Relaxed structures from a DFT study of a recoiling As atom in GaAs (F-43m); bonded to 4 Ga, 144-atom cell at 0 K, 29° from pointing at a bonded neighbour, on a line that passes 1.2 Å from the Ga atom 2.1 Å ahead

They can include metastable forms, forms that only their symmetry keeps from distorting, and reference structures, such as a clean host or a free molecule. Many lattices were held, and may come from another functional. Learned potentials proposed many of the starting structures, and made any amorphous part.

A supercell after a recoil (72 As and 72 Ga atoms), relaxed in r2SCAN:
144
Lattice="11.3395 -8.5046 -8.5046 11.3395 -8.5046 8.5046 -11.3395 -8.5046 8.5046" pbc="T T T"
Ga 8.482 -8.62 -5.728
As 7.063 -10.034 -4.313
As 12.721 -10.047 -4.33
Ga 8.474 -11.449 -2.895
As 14.191 -11.408 -2.855
Ga 5.644 -8.621 -2.89
Ga 11.322 -8.59 -2.845
As 7.063 -12.867 -1.481
As 12.721 -12.882 -1.495
As 4.226 -10.028 -1.475
As 9.891 -10.03 -1.477
As 7.066 -7.2 -1.48
As 4.235 -4.366 -1.486
Ga 2.811 -14.287 -0.06
Ga 8.482 -14.281 -0.066
Ga 5.643 -11.443 -0.068
Ga 2.805 -8.615 -0.059
Ga 8.48 -8.606 -0.052
Ga 5.651 -5.778 -0.066
Ga 2.821 -2.947 -0.074
Ga 14.207 -14.281 -0.036
Ga 11.323 -11.397 -0.038
As 12.732 -15.69 1.341
As 4.226 -12.854 1.342
As 9.914 -12.869 1.341
As -1.453 -7.206 1.347
As 1.392 -4.371 1.333
As 1.393 -15.716 1.367
As 7.071 -15.696 1.352
As 18.41 -15.706 1.362
As -1.438 -12.872 1.358
As 15.598 -12.878 1.387
As 1.389 -10.036 1.353
As 7.065 -10.033 1.355
As 12.719 -10.004 1.39
As 4.236 -7.196 1.357
As -1.437 -1.53 1.357
Ga 2.775 -5.804 2.75
Ga -0.043 -2.989 2.749
Ga 2.865 -17.094 2.776
Ga 8.506 -17.119 2.751
Ga 14.151 -17.116 2.769
Ga -0.018 -14.28 2.775
Ga 5.645 -14.264 2.752
Ga 11.321 -14.282 2.777
Ga 16.985 -14.304 2.793
Ga 2.805 -11.451 2.771
Ga 14.148 -11.453 2.767
Ga -2.861 -11.444 2.767
Ga 8.49 -11.447 2.77
Ga -0.039 -8.626 2.761
Ga 5.648 -8.618 2.776
Ga 11.295 -8.613 2.797
Ga -2.877 -5.795 2.76
As 7.101 -18.511 4.175
As 12.731 -18.535 4.186
As -1.426 -15.716 4.188
As 4.259 -15.671 4.178
As 9.902 -15.698 4.187
As 15.566 -15.715 4.203
As -4.266 -12.877 4.189
As 1.394 -12.867 4.195
As 7.073 -12.868 4.181
As 12.734 -12.864 4.193
As -1.441 -10.037 4.194
As 4.234 -10.039 4.187
As 9.879 -10.027 4.207
As -4.288 -7.206 4.182
As 1.391 -7.22 4.183
As 7.048 -7.184 4.191
As -1.461 -4.37 4.182
As 4.213 -4.375 4.177
Ga 8.479 -19.961 5.601
Ga 14.15 -19.952 5.61
Ga 5.609 -17.164 5.594
Ga 11.31 -17.125 5.605
Ga -2.849 -14.288 5.611
Ga 2.81 -14.293 5.605
Ga 8.479 -14.289 5.613
Ga 14.147 -14.288 5.608
Ga -5.689 -11.452 5.596
Ga -0.026 -11.451 5.611
Ga 5.651 -11.46 5.605
Ga 11.314 -11.448 5.609
Ga -2.861 -8.612 5.597
Ga 2.819 -8.628 5.606
Ga 8.465 -8.61 5.622
Ga -5.694 -5.779 5.602
Ga -0.046 -5.804 5.565
Ga 5.668 -5.776 5.664
As 12.731 -21.374 7.028
As 9.892 -18.539 7.023
As 7.057 -15.713 6.996
As 12.73 -15.707 7.022
As -1.461 -12.85 7.032
As 4.235 -12.878 7.022
As 9.9 -12.865 7.021
As -4.282 -10.023 7.019
As 1.405 -10.04 7.021
As 7.059 -10.038 7.033
As 12.745 -10.037 7.018
As -7.113 -7.193 7.021
As -1.437 -7.197 7.024
As 4.233 -7.21 7.03
As 7.1 -21.387 7.052
Ga 4.29 -18.473 7.085
As 1.38 -15.668 7.054
Ga 8.506 -22.813 8.442
Ga 5.607 -19.966 8.396
Ga 11.308 -19.956 8.438
Ga 2.798 -17.162 8.402
Ga 8.454 -17.127 8.435
Ga -0.042 -14.259 8.443
Ga 5.644 -14.315 8.435
Ga 11.301 -14.299 8.43
Ga 2.821 -11.46 8.44
Ga 8.479 -11.46 8.445
Ga -2.875 -11.433 8.446
Ga -5.687 -8.599 8.434
Ga -0.009 -8.619 8.429
Ga 11.331 -8.63 8.439
Ga 5.653 -8.625 8.459
As 7.056 -18.566 9.848
As 4.206 -15.713 9.848
As -7.106 -10.028 9.849
As -1.423 -10.032 9.843
As -1.444 -15.694 9.866
As -4.29 -12.866 9.873
As 1.4 -12.869 9.861
As 7.053 -12.876 9.853
As 4.227 -10.037 9.864
Ga 5.643 -17.127 11.245
Ga -2.858 -14.279 11.284
Ga 2.825 -14.291 11.274
Ga -0.016 -11.452 11.271
Ga 5.647 -11.456 11.278
Ga -5.67 -11.396 11.282
As 4.234 -18.54 12.684
As 1.398 -15.701 12.694
As -1.433 -12.868 12.694
As 4.226 -12.863 12.699
Ga 2.82 -17.122 14.102
Ga -0.017 -14.288 14.111
As -1.422 -15.72 15.53
